Relaxed surfaces of ZrTaN2 (P63/mmc)

Miller indices refer to the conventional cell with roughly a = 3.1 Å, c = 10.6 Å. A slab's termination, or an adsorbate's site, needn't be the most stable one. Unless it was free, the lattice is the bulk crystal's, which may come from another functional.

A (10-13) slab (40 N, 20 Ta and 20 Zr atoms), relaxed in r2SCAN:
80
Lattice="6.1351 0 0 1.5338 13.611 0 0 0 25.7677" pbc="T T F"
Zr 6.136 0.365 7.707
N 1.534 11.585 8.147
N 3.065 4.515 8.25
N 6.136 4.552 8.267
N 4.601 11.273 8.258
Ta 1.519 3.011 8.625
Ta 4.615 3.008 8.626
Zr 1.537 6.147 8.59
Zr 4.596 6.126 8.587
N 6.138 7.845 8.644
N 3.064 7.855 8.62
Ta 1.536 9.421 8.932
Ta 4.601 9.355 8.926
N 1.545 0.744 9.045
N 4.588 0.746 9.043
Zr 3.108 12.109 9.396
Zr 6.094 12.112 9.394
N 3.066 9.947 10.296
N 6.137 9.951 10.297
Ta 3.068 1.16 10.533
Ta 6.135 1.181 10.613
Zr 3.067 4.529 10.647
Zr 6.136 4.539 10.648
N 1.532 2.798 10.691
N 4.603 2.798 10.692
N 1.531 6.239 10.808
N 4.604 6.24 10.815
Ta 3.067 7.799 10.941
Ta 6.136 7.803 10.945
N 1.534 12.681 11.168
N 4.601 12.693 11.158
Zr 1.534 10.566 11.769
Zr 4.601 10.573 11.761
N 1.535 8.367 12.441
N 4.6 8.365 12.442
Ta 3.07 13.233 12.696
Ta 6.133 13.233 12.696
N 3.068 1.186 12.777
N 6.135 1.172 12.805
Zr 1.534 2.917 12.884
Zr 4.601 2.917 12.884
N 6.135 4.647 12.99
N 3.068 4.661 12.963
Ta 1.531 6.212 13.072
Ta 4.604 6.212 13.072
N 3.066 11.077 13.327
N 6.137 11.079 13.325
Zr 3.067 8.878 13.999
Zr 6.136 8.872 14.007
N 3.067 6.763 14.599
N 6.136 6.751 14.609
Ta 1.534 11.645 14.827
Ta 4.6 11.641 14.823
N 3.07 13.205 14.959
N 6.132 13.205 14.953
Zr 3.066 1.295 15.12
Zr 6.136 1.304 15.121
N 1.535 3.035 15.077
N 4.6 3.035 15.076
Ta 3.068 4.652 15.154
Ta 6.135 4.673 15.235
N 1.535 9.497 15.472
N 4.6 9.494 15.471
Zr 1.493 7.335 16.371
Zr 4.643 7.332 16.373
N 1.522 5.089 16.723
N 4.615 5.088 16.725
Ta 3.066 10.023 16.836
Ta 6.135 10.09 16.841
Ta 1.549 2.823 17.142
Ta 4.588 2.825 17.141
N 1.538 11.59 17.148
N 4.598 11.6 17.124
Zr 3.065 13.298 17.178
Zr 6.141 13.319 17.181
N 3.066 1.281 17.501
N 6.137 1.318 17.518
N 6.135 8.172 17.51
N 3.067 7.859 17.62
Zr 3.066 5.468 18.061

A (10-12) slab (20 N, 10 Ta and 10 Zr atoms), relaxed in r2SCAN with the first 15 atoms held:
40
Lattice="3.0675 0 0 0 12.2463 0 0 0 26.3985" pbc="T T F"
N 1.534 6.717 11.26
N 0 9.708 11.718
Ta 1.534 4.767 12.287
N 0 3.201 12.516
Zr 1.534 1.513 12.686
Zr 0 7.636 12.686
N 0 12.071 12.856
Ta 1.534 10.505 13.085
N 0 5.564 13.654
N 1.534 8.555 14.111
Ta 0 3.614 14.681
N 1.534 2.048 14.909
Zr 0 0.36 15.079
Zr 1.534 6.483 15.079
N 1.534 10.919 15.25
N 0 5.543 7.65
Ta 1.534 7.119 7.726
Zr 0 10.101 7.79
N 0 2.221 7.882
Zr 1.534 3.867 7.902
Ta 1.534 0.735 8.426
N 0 7.957 8.905
N 1.534 10.89 9.302
Ta 0 5.912 9.933
N 1.534 4.359 10.063
Zr 0 2.661 10.216
Zr 1.534 8.838 10.203
N 1.534 0.978 10.517
Ta 0 11.642 10.706
Ta 0 9.352 15.424
N 1.534 4.461 16.111
N 0 7.344 16.408
Ta 1.534 2.372 17.086
N 0 0.67 17.3
Zr 1.534 11.307 17.421
Ta 1.534 8.098 17.662
N 0 9.674 17.722
Zr 0 5.195 17.793
N 0 3.184 18.179
N 1.534 6.364 18.615

A (10-12) slab (40 N, 20 Ta and 20 Zr atoms), relaxed in r2SCAN:
80
Lattice="3.0675 0 0 0 24.4926 0 0 0 27.4251" pbc="T T F"
N 0 7.832 7.739
N 1.534 23.159 8.167
Zr 1.534 8.878 8.642
N 1.534 4.506 8.652
Ta 0 6.051 8.706
N 1.534 16.593 8.734
Zr 1.534 21.196 8.697
Ta 0 18.176 8.766
Zr 0 2.842 8.913
N 1.534 1.213 9.033
N 1.534 13.294 8.978
Zr 0 14.932 8.997
Ta 0 24.016 9.258
Ta 0 11.805 9.507
N 1.534 6.896 9.938
N 1.534 18.991 9.945
N 0 9.723 10.299
N 0 21.936 10.255
Ta 1.534 4.831 10.942
Ta 1.534 17 11.014
N 0 3.247 11.058
N 0 15.457 11.161
Zr 0 19.918 11.191
Zr 1.534 1.535 11.262
Zr 0 7.746 11.279
Zr 1.534 13.741 11.304
N 0 24.324 11.425
N 0 12.041 11.593
Ta 1.534 22.747 11.675
Ta 1.534 10.47 11.765
N 0 5.64 12.284
N 0 17.857 12.342
N 1.534 20.759 12.676
N 1.534 8.53 12.763
Ta 0 3.642 13.284
Ta 0 15.86 13.375
N 1.534 2.084 13.498
Zr 0 0.35 13.642
N 1.534 14.31 13.579
Zr 1.534 6.483 13.713
Zr 1.534 18.73 13.713
Zr 0 12.617 13.783
N 1.534 23.149 13.846
N 1.534 10.883 13.927
Ta 0 9.325 14.142
Ta 0 21.6 14.05
N 1.534 4.436 14.662
N 1.534 16.7 14.749
N 0 7.326 15.141
N 0 19.603 15.083
Ta 1.534 2.497 15.66
N 0 0.926 15.832
Ta 1.534 14.713 15.75
N 0 13.136 16
Zr 0 5.221 16.146
Zr 1.534 23.718 16.121
Zr 1.534 11.432 16.163
Zr 0 17.542 16.234
N 0 22.003 16.265
N 0 9.72 16.367
Ta 1.534 20.46 16.411
Ta 1.534 8.136 16.483
N 0 3.243 17.126
N 0 15.524 17.17
N 1.534 6.071 17.487
N 1.534 18.468 17.48
Ta 0 1.162 17.918
Ta 0 13.443 18.167
N 1.534 11.753 18.392
Zr 0 22.527 18.428
N 1.534 24.165 18.447
Zr 0 10.125 18.512
Ta 0 6.916 18.72
Zr 1.534 16.263 18.728
Ta 0 19.284 18.659
N 1.534 20.867 18.691
Zr 1.534 4.089 18.783
N 1.534 8.461 18.773
N 1.534 14.3 19.258
N 0 5.135 19.686
